Relaxed structures from a DFT study of these cases:
- a Ga vacancy near the interface of amorphous Al2O3 on amorphous InGaZnO4
- a Ga vacancy with added H near the interface of amorphous Al2O3 on amorphous InGaZnO4

They can include metastable forms and reference structures, such as a clean host or a free molecule. Learned potentials proposed many of the starting structures, and made any amorphous part.

A periodic cell (Al52Ga19In20O158Zn20, net moment 1 μB), relaxed in r2SCAN:
269
Lattice="11 0 0 0 11 0 0 0 25.6374" pbc="T T T"
O 7.579 9.468 0.213
O 0.28 9.899 0.242
Ga 8.297 3.731 0.311
In 2.57 3.921 0.49
Zn 6.937 0.234 0.672
Zn 3.554 0.5 0.651
O 5.708 7.176 0.675
Ga 5.691 5.283 1.086
O 8.965 5.302 1.103
In 3.569 7.483 1.083
O 1.382 7.695 1.125
In 9.409 9.067 1.059
O 5.846 3.193 1.187
In 10.943 6.118 1.154
O 3.835 5.358 1.314
O 3.084 2.165 1.617
O 9.067 2.631 1.608
Zn 10.969 2.863 1.633
O 3.351 9.771 1.572
O 0.401 0.945 1.745
Zn 1.472 9.616 1.842
O 0.921 4.437 2.169
O 5.821 0.253 2.338
O 9.643 7.507 2.53
O 8.797 10.566 2.481
Ga 5.798 2.077 2.586
O 6.377 5.512 2.88
Zn 8.431 5.788 2.963
Ga 10.373 0.264 3.101
O 4.277 7.651 3.104
Ga 2.826 1.965 3.406
Zn 8.83 2.825 3.507
O 0.406 9.689 3.496
In 4.278 9.83 3.473
O 1.068 6.679 3.696
O 7.145 2.036 3.859
O 4.572 2.623 3.902
Zn 4.969 4.638 3.967
Ga 1.327 4.837 3.958
Ga 10.743 7.936 3.961
O 2.889 0.296 4.105
O 9.334 4.5 4.249
In 7.378 10.877 4.162
O 1.633 2.959 4.346
Zn 2.875 7.077 4.322
In 5.998 7.275 4.339
O 6.034 9.336 4.432
O 10.092 1.42 4.508
O 3.191 5.133 4.578
O 7.901 6.836 5.016
Zn 1.608 10.149 5.042
O 2.962 8.798 5.158
Ga 5.657 2.353 5.53
O 8.777 10.028 5.495
Zn 0.074 2.888 5.612
O 6.12 4.166 5.553
O 10.639 8.042 5.755
O 0.808 4.838 5.877
O 6.482 0.801 5.962
In 8.291 4.94 5.968
O 4.993 6.791 6.165
In 2.731 3.918 6.328
In 9.768 0.484 6.549
In 8.668 8.198 6.605
O 4.096 2.271 6.65
Zn 0.282 6.472 6.749
O 0.824 10.669 6.739
O 9.655 2.601 7.016
In 3.796 8.259 7.016
O 1.442 2.422 7.14
Zn 2.691 0.79 7.212
Zn 5.637 5.307 7.298
O 9.395 6.229 7.389
O 4.055 10.304 7.477
O 1.709 7.593 7.653
O 6.963 8.714 7.739
In 6.213 10.735 7.707
O 7.395 4.411 7.788
Ga 0.793 9.211 7.908
O 3.902 4.466 8.027
O 8.325 0.382 8.127
In 7.979 2.513 8.488
O 10.033 8.987 8.479
Ga 4.3 2.575 8.624
O 5.99 1.839 8.715
In 0.145 2.967 8.714
Zn 8.514 5.483 9.033
O 4.096 8.192 9.129
O 3.243 1.075 9.182
O 5.801 5.946 9.31
O 10.882 1.011 9.366
O 1.815 9.64 9.441
In 6.212 7.966 9.541
O 9.366 3.772 9.643
Ga 3.807 10.055 9.622
Zn 2.201 7.553 9.741
Ga 4.195 5.226 9.783
O 5.722 10.295 9.815
O 1.492 3.874 9.972
In 9.265 10.922 9.959
Zn 1.551 0.461 10.102
Ga 9.941 7.951 10.052
O 8.306 7.062 10.189
O 0.355 6.869 10.326
O 4.32 3.431 10.38
Zn 6.06 1.128 10.594
O 8.008 1.503 10.572
O 3.002 6.135 10.792
Ga 2.706 3.077 11.227
O 9.786 9.399 11.2
In 0.816 5.214 11.512
O 2.001 1.469 11.632
O 3.478 9.835 11.617
In 9.011 2.92 11.665
O 6.015 8.464 11.69
Zn 8.252 6.604 12.149
O 5.277 1.256 12.309
O 10.814 3.487 12.351
O 8.237 4.759 12.376
O 6.277 7.48 12.546
O 2.479 4.221 12.644
Zn 5.045 10.315 12.623
O 10.142 0.567 12.786
Zn 3.395 5.824 12.863
Ga 0.891 1.196 13.023
Ga 2.466 9.155 13.121
Ga 10.04 9.516 13.107
O 3.474 7.59 13.345
O 8.625 8.1 13.284
O 0.618 8.437 13.373
Ga 5.948 2.257 13.648
O 7.846 2.306 13.558
O 0.242 5.701 13.565
O 1.728 10.771 13.809
O 6.011 4.086 13.98
Al 7.876 4.191 14.012
Al 0.044 3.999 14.126
O 6.319 10.101 14.107
Ga 7.108 8.427 14.297
O 0.773 2.364 14.386
Al 0.508 7.103 14.59
In 9.332 1.178 14.823
O 9.564 10.076 14.832
O 9.407 3.722 14.907
O 7.587 5.712 14.974
O 4.012 5.712 15.094
O 3.289 9.309 15.069
Al 5.75 5.438 15.245
Al 3.701 7.559 15.198
O 5.349 1.553 15.299
O 5.717 7.486 15.292
O 1.955 6.838 15.54
Al 2.054 10.456 15.538
Al 6.167 10.985 15.653
O 3.063 3.413 15.8
O 10.183 7.323 15.774
O 0.712 4.298 15.918
Al 2.457 5.106 15.953
Al 1.425 2.535 16.07
O 7.768 0.498 16.186
Al 8.582 6.569 16.201
O 8.011 8.362 16.156
O 2.273 1.006 16.285
Al 9.905 9.058 16.25
O 0.641 9.656 16.31
Al 4.597 2.824 16.383
O 10.525 1.912 16.585
O 5.725 4.221 16.646
Al 9.748 3.574 16.734
O 5.556 9.773 16.783
Al 6.374 8.109 16.959
O 9.003 5.168 17.218
O 8.009 2.923 17.306
O 4.016 7.689 17.306
O 6.921 6.409 17.432
Al 7.225 4.508 17.593
Al 7.86 1.244 17.782
O 2.496 5.273 17.751
Al 4.232 9.347 17.849
O 2.811 10.242 17.756
O 4.344 2.003 17.906
O 1.575 2.615 18.03
Al 1.101 9.638 18.008
Al 2.688 1.108 18.113
Al 2.766 6.902 18.314
O 10.128 9.131 18.318
O 10.362 3.55 18.511
O 1.4 8.002 18.542
O 6.476 0.558 18.644
Al 10.89 1.806 18.588
Al 1.194 4.335 18.625
O 9.295 0.856 18.74
O 6.729 8.515 18.711
O 0.845 0.206 18.802
O 0.162 5.776 18.893
Al 9.482 5.075 19.197
Al 7.265 6.836 19.202
Al 10.745 7.465 19.226
O 9.004 6.896 19.342
O 7.489 4.788 19.353
Al 5.139 1.562 19.465
O 4.568 9.375 19.646
Al 9.486 10.315 19.569
Al 6.389 9.998 19.776
O 3.366 0.954 19.866
O 3.473 6.744 19.929
O 1.917 4.247 20.32
O 0.464 1.924 20.412
O 5.973 6.425 20.372
O 6.009 2.835 20.454
O 8.017 10.161 20.47
Al 0.972 0.206 20.681
Al 4.854 7.792 20.74
Al 6.189 4.654 20.789
O 2.105 9.794 20.841
O 5.585 0.388 20.877
O 9.785 4.741 20.928
Al 3.779 10.536 20.921
O 0.143 7.527 20.961
O 10.461 10.327 21.009
Al 2.967 5.488 21.056
Al 1.305 3.009 21.45
O 6.205 8.809 21.468
O 4.392 4.59 21.643
Al 6.611 1.686 21.815
Al 0.057 5.823 21.782
Al 1.691 8.195 21.759
O 3.615 8.212 22.014
O 1.819 6.282 22.138
Al 7.611 9.632 22.112
O 8.284 2.349 22.24
O 7.213 4.863 22.311
Al 8.904 4.205 22.383
O 0.984 0.473 22.5
O 2.693 2.458 22.489
O 0.423 3.962 22.619
O 3.874 10.941 22.743
Al 10.613 10.232 22.828
Al 4.147 3.373 22.912
O 7.006 0.111 22.998
O 9.071 9.077 22.966
O 5.621 2.41 23.125
O 9.8 5.962 23.07
Al 2.458 0.848 23.284
O 0.779 8.864 23.263
O 5.037 6.429 23.639
Al 4.148 7.893 23.642
Al 6.59 5.746 23.724
Al 5.361 10.819 23.723
Al 9.277 7.469 23.759
Al 8.708 1.714 23.861
O 10.002 0.519 24.168
O 9.319 3.544 24.206
O 7.587 7.157 24.204
Al 0.109 3.914 24.319
O 5.359 9.117 24.251
O 4.058 3.463 24.683
O 2.826 8.03 24.767
O 2.141 0.513 24.945
Al 5.713 2.635 25.023
Al 1.045 8.387 25.005
O 6.69 4.59 25.11
O 5.202 0.797 25.214
O 7.507 1.945 25.172
O 0.998 5.13 25.206
O 10.267 7.658 25.222
Al 6.553 8.209 25.206
O 0.582 2.556 25.342
Al 0.439 0.723 25.497

A periodic cell (Al52Ga19In20O158Zn20, charge +1), relaxed in r2SCAN:
269
Lattice="11 0 0 0 11 0 0 0 25.6374" pbc="T T T"
O 7.576 9.469 0.213
O 0.273 9.898 0.242
Ga 8.294 3.729 0.308
In 2.569 3.922 0.494
Zn 6.938 0.236 0.673
Zn 3.545 0.503 0.65
O 5.701 7.175 0.67
Ga 5.689 5.284 1.084
O 8.966 5.299 1.099
In 3.565 7.484 1.082
O 1.379 7.695 1.128
In 9.404 9.065 1.058
O 5.846 3.196 1.186
In 10.942 6.117 1.154
O 3.834 5.357 1.324
O 3.081 2.165 1.623
O 9.065 2.63 1.608
Zn 10.968 2.865 1.629
O 3.343 9.777 1.578
O 0.401 0.946 1.744
Zn 1.464 9.616 1.843
O 0.92 4.437 2.173
O 5.824 0.254 2.347
O 9.635 7.509 2.534
O 8.79 10.57 2.476
Ga 5.791 2.081 2.585
O 6.377 5.519 2.88
Zn 8.431 5.787 2.954
Ga 10.366 0.269 3.093
O 4.274 7.658 3.104
Ga 2.821 1.968 3.41
Zn 8.822 2.832 3.501
O 0.397 9.693 3.5
In 4.272 9.838 3.475
O 1.054 6.681 3.704
O 7.137 2.046 3.864
O 4.568 2.632 3.902
Zn 4.961 4.645 3.955
Ga 1.323 4.841 3.961
Ga 10.732 7.942 3.967
O 2.892 0.306 4.129
In 7.365 10.876 4.146
O 9.339 4.503 4.25
Zn 2.862 7.086 4.303
In 5.997 7.278 4.331
O 1.637 2.967 4.36
O 10.094 1.426 4.503
O 6.019 9.34 4.45
O 3.19 5.145 4.582
O 7.898 6.842 5.021
Zn 1.599 10.154 5.041
O 2.948 8.797 5.162
Ga 5.665 2.361 5.517
O 6.119 4.177 5.548
O 8.764 10.023 5.483
Zn 0.075 2.902 5.612
O 10.638 8.055 5.767
O 0.81 4.847 5.889
O 6.48 0.805 5.957
In 8.293 4.948 5.964
O 5.005 6.799 6.17
In 2.737 3.932 6.329
In 9.764 0.488 6.511
In 8.659 8.199 6.598
O 4.103 2.28 6.653
O 0.823 10.679 6.748
Zn 0.278 6.48 6.752
O 9.668 2.6 7.021
In 3.786 8.249 7.002
Zn 2.688 0.807 7.198
O 1.452 2.438 7.153
Zn 5.648 5.308 7.28
O 9.388 6.24 7.401
O 4.049 10.297 7.488
O 1.706 7.598 7.673
In 6.228 10.736 7.692
O 7.398 4.405 7.782
O 6.971 8.722 7.755
Ga 0.797 9.22 7.913
O 3.92 4.479 8.036
O 8.338 0.384 8.106
In 7.992 2.51 8.482
O 10.046 9.003 8.514
Ga 4.315 2.579 8.613
O 6.001 1.835 8.714
In 0.147 2.979 8.714
Zn 8.489 5.489 9.036
O 4.085 8.182 9.126
O 3.248 1.083 9.179
O 5.849 5.957 9.316
O 10.893 1.046 9.432
O 1.83 9.652 9.451
O 9.366 3.781 9.649
In 6.218 7.984 9.557
Ga 3.809 10.077 9.56
Ga 4.25 5.226 9.786
Zn 2.233 7.566 9.76
O 5.712 10.292 9.804
In 9.283 10.899 9.921
O 1.49 3.905 9.979
Zn 1.565 0.472 10.12
Ga 9.963 7.95 10.077
O 8.329 7.065 10.21
O 4.335 3.433 10.381
O 0.411 6.9 10.357
Zn 6.074 1.127 10.585
O 8.024 1.479 10.56
O 3.092 6.167 10.829
Ga 2.711 3.093 11.206
O 9.798 9.408 11.215
In 0.775 5.211 11.521
O 2.033 1.482 11.649
O 3.492 9.808 11.63
In 9.015 2.896 11.658
O 6.024 8.501 11.688
Zn 8.182 6.603 12.162
O 5.293 1.233 12.301
O 10.804 3.493 12.362
O 8.245 4.755 12.369
O 2.489 4.261 12.616
O 6.235 7.491 12.564
Zn 5.094 10.288 12.591
O 10.163 0.58 12.817
Zn 3.423 5.848 12.847
Ga 0.91 1.212 13.035
Ga 2.464 9.178 13.141
Ga 10.05 9.526 13.104
O 8.621 8.086 13.289
O 3.494 7.606 13.364
O 0.633 8.443 13.376
Ga 5.952 2.24 13.642
O 7.851 2.298 13.552
O 0.242 5.705 13.568
O 1.74 10.783 13.829
O 6.015 4.075 13.964
Al 7.879 4.181 14.005
Al 0.037 4.008 14.142
O 6.323 10.094 14.113
Ga 7.094 8.415 14.29
O 0.819 2.399 14.377
Al 0.506 7.106 14.591
In 9.322 1.166 14.827
O 9.555 10.056 14.824
O 9.404 3.72 14.908
O 7.585 5.709 14.961
O 4.01 5.699 15.051
O 3.281 9.296 15.066
Al 5.752 5.425 15.229
Al 3.724 7.551 15.237
O 5.353 1.548 15.296
O 5.711 7.474 15.302
O 1.968 6.836 15.519
Al 2.057 10.457 15.567
Al 6.166 10.979 15.656
O 3.069 3.415 15.801
O 10.185 7.314 15.777
O 0.713 4.308 15.92
Al 2.454 5.099 15.947
Al 1.429 2.543 16.073
O 8.013 8.353 16.15
O 7.77 0.483 16.19
Al 8.58 6.558 16.196
O 2.275 1.014 16.286
Al 9.894 9.049 16.254
O 0.63 9.653 16.306
Al 4.598 2.817 16.383
O 10.525 1.911 16.566
O 5.722 4.222 16.635
Al 9.732 3.562 16.737
O 5.547 9.759 16.775
Al 6.39 8.107 16.962
O 8.997 5.159 17.214
O 7.999 2.914 17.302
O 3.991 7.683 17.288
O 6.922 6.406 17.432
Al 7.219 4.505 17.593
O 2.487 5.275 17.742
O 2.804 10.226 17.717
Al 7.856 1.236 17.786
O 4.342 2 17.904
Al 4.23 9.337 17.854
O 1.57 2.615 18.027
Al 1.09 9.632 18.008
Al 2.683 1.104 18.113
Al 2.755 6.897 18.32
O 10.121 9.127 18.314
O 10.354 3.542 18.507
O 1.389 7.995 18.538
O 6.47 0.546 18.639
Al 10.891 1.802 18.595
Al 1.191 4.33 18.623
O 9.298 0.849 18.733
O 6.729 8.511 18.71
O 0.855 0.205 18.795
O 0.154 5.769 18.893
Al 9.472 5.063 19.203
Al 7.259 6.829 19.205
Al 10.735 7.46 19.223
O 9 6.889 19.346
O 7.487 4.782 19.352
Al 5.136 1.554 19.464
O 4.56 9.365 19.641
Al 9.477 10.31 19.57
Al 6.385 9.99 19.783
O 3.362 0.939 19.856
O 3.469 6.74 19.926
O 1.911 4.246 20.316
O 0.463 1.919 20.41
O 5.965 6.417 20.368
O 6.006 2.827 20.451
O 8.012 10.164 20.473
Al 0.973 0.2 20.68
Al 4.851 7.784 20.745
Al 6.18 4.645 20.791
O 2.103 9.786 20.834
O 5.577 0.38 20.873
O 9.78 4.729 20.931
Al 3.778 10.528 20.924
O 0.145 7.511 20.958
O 10.465 10.312 21.001
Al 2.966 5.481 21.053
Al 1.305 3.004 21.45
O 6.204 8.804 21.457
O 4.387 4.582 21.64
Al 6.605 1.678 21.817
Al 0.055 5.801 21.796
Al 1.693 8.197 21.765
O 3.613 8.211 22.014
O 1.815 6.284 22.13
Al 7.605 9.629 22.115
O 8.277 2.344 22.239
O 7.204 4.859 22.31
Al 8.888 4.196 22.385
O 0.982 0.468 22.494
O 2.691 2.452 22.484
O 0.436 3.971 22.619
O 3.87 10.937 22.743
Al 10.608 10.229 22.828
Al 4.142 3.368 22.915
O 6.998 0.107 22.996
O 9.069 9.073 22.962
O 5.615 2.404 23.125
O 9.793 5.959 23.07
Al 2.453 0.844 23.284
O 0.774 8.86 23.26
O 5.029 6.425 23.628
Al 4.145 7.892 23.645
Al 6.584 5.746 23.723
Al 5.354 10.819 23.729
Al 9.272 7.466 23.761
Al 8.706 1.711 23.86
O 10 0.515 24.163
O 9.318 3.541 24.198
O 7.581 7.157 24.201
O 5.356 9.115 24.249
Al 0.108 3.913 24.319
O 4.054 3.461 24.684
O 2.821 8.028 24.766
O 2.136 0.51 24.943
Al 5.71 2.634 25.024
Al 1.04 8.386 25.006
O 6.688 4.59 25.109
O 5.199 0.796 25.22
O 7.505 1.945 25.171
O 0.997 5.128 25.207
O 10.264 7.656 25.222
Al 6.55 8.21 25.207
O 0.577 2.554 25.34
Al 0.435 0.721 25.496

A periodic cell (Al52Ga19In20O158Zn20, charge -1), relaxed in r2SCAN:
269
Lattice="11 0 0 0 11 0 0 0 25.6374" pbc="T T T"
Ga 8.365 3.718 0.246
O 7.582 9.459 0.247
O 0.289 9.892 0.261
In 2.592 3.924 0.5
Zn 3.565 0.498 0.647
Zn 6.902 0.217 0.683
O 5.748 7.168 0.777
Ga 5.713 5.266 1.102
O 8.979 5.29 1.132
In 3.587 7.47 1.104
In 9.413 9.056 1.078
O 5.824 3.188 1.201
In 10.946 6.105 1.161
O 1.384 7.684 1.174
O 3.855 5.346 1.353
O 3.08 2.161 1.632
O 9.078 2.631 1.604
Zn 10.982 2.862 1.616
O 3.348 9.786 1.6
O 0.413 0.942 1.745
Zn 1.472 9.608 1.86
O 0.92 4.437 2.2
O 5.818 0.254 2.361
O 8.801 10.561 2.501
Ga 5.8 2.081 2.598
O 9.633 7.512 2.572
O 6.393 5.495 2.914
Zn 8.448 5.768 2.966
Ga 10.378 0.275 3.093
O 4.261 7.654 3.128
Ga 2.832 1.972 3.419
Zn 8.83 2.839 3.488
O 0.403 9.696 3.521
In 4.271 9.833 3.493
O 1.051 6.686 3.773
O 7.149 2.041 3.872
O 4.58 2.626 3.922
Zn 4.967 4.638 3.985
Ga 1.32 4.838 3.982
Ga 10.726 7.952 4.003
O 2.904 0.314 4.148
In 7.375 10.87 4.158
O 9.342 4.495 4.275
In 6.02 7.27 4.304
O 1.644 2.957 4.378
Zn 2.87 7.083 4.35
O 6.03 9.332 4.443
O 10.094 1.426 4.504
O 3.189 5.135 4.59
O 7.898 6.841 5.067
Zn 1.606 10.169 5.053
O 2.959 8.816 5.18
Ga 5.697 2.35 5.535
O 8.746 10.002 5.51
Zn 0.086 2.888 5.644
O 6.14 4.169 5.568
O 10.625 8.07 5.807
O 0.814 4.827 5.908
O 6.521 0.798 5.979
In 8.295 4.934 5.989
O 5.006 6.797 6.127
In 2.75 3.915 6.334
In 9.749 0.488 6.501
O 4.133 2.27 6.658
Zn 0.28 6.469 6.747
In 8.636 8.19 6.656
O 0.797 10.687 6.74
O 9.698 2.576 7.047
In 3.847 8.266 7.002
Zn 2.722 0.806 7.204
O 1.476 2.416 7.169
Zn 5.67 5.34 7.287
O 9.403 6.227 7.415
O 4.109 10.322 7.47
O 1.713 7.6 7.634
In 6.274 10.734 7.739
O 7.419 4.377 7.814
O 6.968 8.722 7.847
Ga 0.766 9.207 7.876
O 3.935 4.483 7.996
O 8.383 0.37 8.138
In 8.04 2.5 8.535
Ga 4.364 2.584 8.61
O 10.034 8.99 8.552
O 6.038 1.79 8.713
In 0.225 2.977 8.773
Zn 8.544 5.446 9.05
O 4.103 8.224 9.105
O 3.299 1.079 9.176
O 5.811 6.011 9.236
O 1.811 9.683 9.372
Ga 3.812 10.083 9.516
O 10.932 1.078 9.573
O 9.437 3.75 9.666
Ga 4.231 5.256 9.741
Zn 2.197 7.578 9.665
In 6.186 8.004 9.706
O 5.717 10.268 9.929
O 1.637 3.868 9.986
In 9.321 10.899 9.96
Ga 9.93 7.897 10.092
Zn 1.643 0.492 10.155
O 8.292 7.024 10.196
O 4.434 3.47 10.325
O 0.397 6.89 10.368
Zn 6.12 1.14 10.619
O 8.046 1.476 10.582
O 3.053 6.218 10.734
O 9.743 9.369 11.249
Ga 2.876 3.108 11.282
In 1.027 5.245 11.545
O 3.324 9.863 11.511
O 2.186 1.484 11.694
In 9.213 2.784 11.717
O 5.819 7.986 11.932
Zn 7.902 6.369 12.055
O 5.148 1.44 12.234
O 0.043 3.477 12.329
O 5.841 6.522 12.317
O 8.365 4.599 12.373
O 2.77 4.365 12.605
Zn 4.715 10.59 12.567
O 10.102 0.956 12.709
Zn 3.857 5.978 12.682
Ga 2.222 9.099 12.835
Ga 0.905 1.298 12.952
Ga 9.781 9.112 13.09
O 8.297 7.95 13.188
O 0.506 8.313 13.276
O 3.289 7.723 13.397
Ga 5.896 2.332 13.618
O 7.771 2.266 13.613
O 0.351 5.63 13.561
Ga 6.578 8.396 13.699
O 1.663 10.685 13.707
O 6.011 4.137 13.907
O 6.13 10.2 13.886
Al 7.908 4.129 14.004
Al 0.135 3.954 14.121
O 0.928 2.348 14.411
Al 0.551 7.02 14.556
O 9.593 10.062 14.629
In 9.361 1.21 14.758
O 9.48 3.646 14.853
O 7.612 5.639 14.98
O 4.032 5.733 15.075
O 5.731 7.56 15.139
Al 5.774 5.437 15.197
Al 3.607 7.513 15.183
O 5.353 1.57 15.267
O 3.223 9.343 15.419
Al 1.86 10.481 15.447
Al 6.248 0.027 15.489
O 1.939 6.814 15.572
O 10.18 7.325 15.609
O 3.09 3.397 15.832
O 0.729 4.272 15.951
Al 2.49 5.09 15.974
O 7.838 0.478 16.107
Al 1.469 2.502 16.126
Al 8.582 6.605 16.149
Al 9.844 9.05 16.095
O 2.271 0.919 16.322
O 8.158 8.397 16.308
Al 4.624 2.813 16.408
O 0.535 9.708 16.355
O 10.555 1.891 16.578
O 5.75 4.209 16.607
O 5.631 9.834 16.619
Al 9.813 3.591 16.709
Al 6.463 8.203 16.887
Al 3.99 9.418 17.014
O 8.051 2.932 17.245
O 9.044 5.193 17.166
O 4.061 7.672 17.19
O 6.908 6.446 17.35
Al 7.266 4.536 17.529
Al 7.915 1.251 17.715
O 2.537 5.302 17.767
O 4.334 1.99 17.918
O 1.602 2.608 18.048
O 2.87 10.207 17.997
Al 1.086 9.635 18.082
Al 2.695 1.058 18.197
Al 2.871 6.948 18.328
O 10.371 3.549 18.502
O 1.435 7.961 18.483
O 10.242 9.141 18.512
O 6.497 0.62 18.563
Al 10.896 1.808 18.615
Al 1.241 4.348 18.646
O 6.753 8.582 18.639
O 0.889 0.249 18.837
O 9.289 0.821 18.756
O 0.184 5.758 18.967
Al 7.282 6.908 19.122
Al 9.482 5.082 19.206
Al 10.777 7.475 19.236
O 7.503 4.824 19.292
O 9.022 6.899 19.303
Al 5.161 1.602 19.474
Al 6.375 10.099 19.608
Al 9.439 10.28 19.639
O 3.436 0.978 19.941
O 4.734 9.396 19.937
O 3.531 6.773 19.95
O 1.983 4.233 20.324
O 6.038 6.511 20.349
O 0.469 1.948 20.442
O 5.988 2.967 20.398
O 7.938 9.991 20.477
Al 0.935 0.223 20.729
Al 6.226 4.76 20.763
O 5.789 0.517 20.89
O 9.755 4.727 20.944
Al 4.926 7.854 20.873
O 2.061 9.791 20.86
Al 3.741 10.491 20.919
O 0.146 7.56 20.97
Al 2.988 5.521 21.055
O 10.39 10.422 21.085
Al 1.334 3.028 21.468
Al 6.606 1.879 21.734
O 4.419 4.668 21.689
Al 0.039 5.841 21.755
Al 1.694 8.178 21.791
O 6.195 8.611 21.968
O 1.798 6.265 22.12
O 3.57 8.172 22.09
Al 7.609 9.55 22.16
O 8.274 2.332 22.284
O 7.221 4.883 22.319
Al 8.923 4.205 22.449
O 1.013 0.467 22.54
O 2.721 2.473 22.508
O 0.428 3.967 22.622
O 3.931 10.943 22.723
Al 4.161 3.418 22.924
Al 10.625 10.21 22.869
O 9.818 6.013 23.042
O 9.104 9.052 22.994
O 5.643 2.454 23.118
O 7.141 0.059 23.162
Al 2.505 0.851 23.288
O 0.796 8.854 23.297
Al 4.17 7.908 23.697
Al 5.4 10.78 23.734
Al 8.453 1.324 23.775
Al 6.609 5.752 23.753
O 5.051 6.438 23.791
Al 9.284 7.463 23.793
O 9.969 0.451 24.174
O 9.327 3.718 24.232
Al 0.108 3.913 24.321
O 7.617 7.13 24.297
O 5.289 9.147 24.44
O 4.071 3.472 24.695
O 2.823 7.998 24.813
O 2.156 0.511 24.947
Al 5.734 2.657 25.029
Al 1.054 8.372 25.035
O 6.695 4.563 25.125
O 5.207 0.817 25.199
O 7.515 1.926 25.178
O 1.023 5.108 25.23
O 0.564 2.538 25.333
O 10.284 7.644 25.258
Al 6.545 8.187 25.256
Al 0.437 0.715 25.483
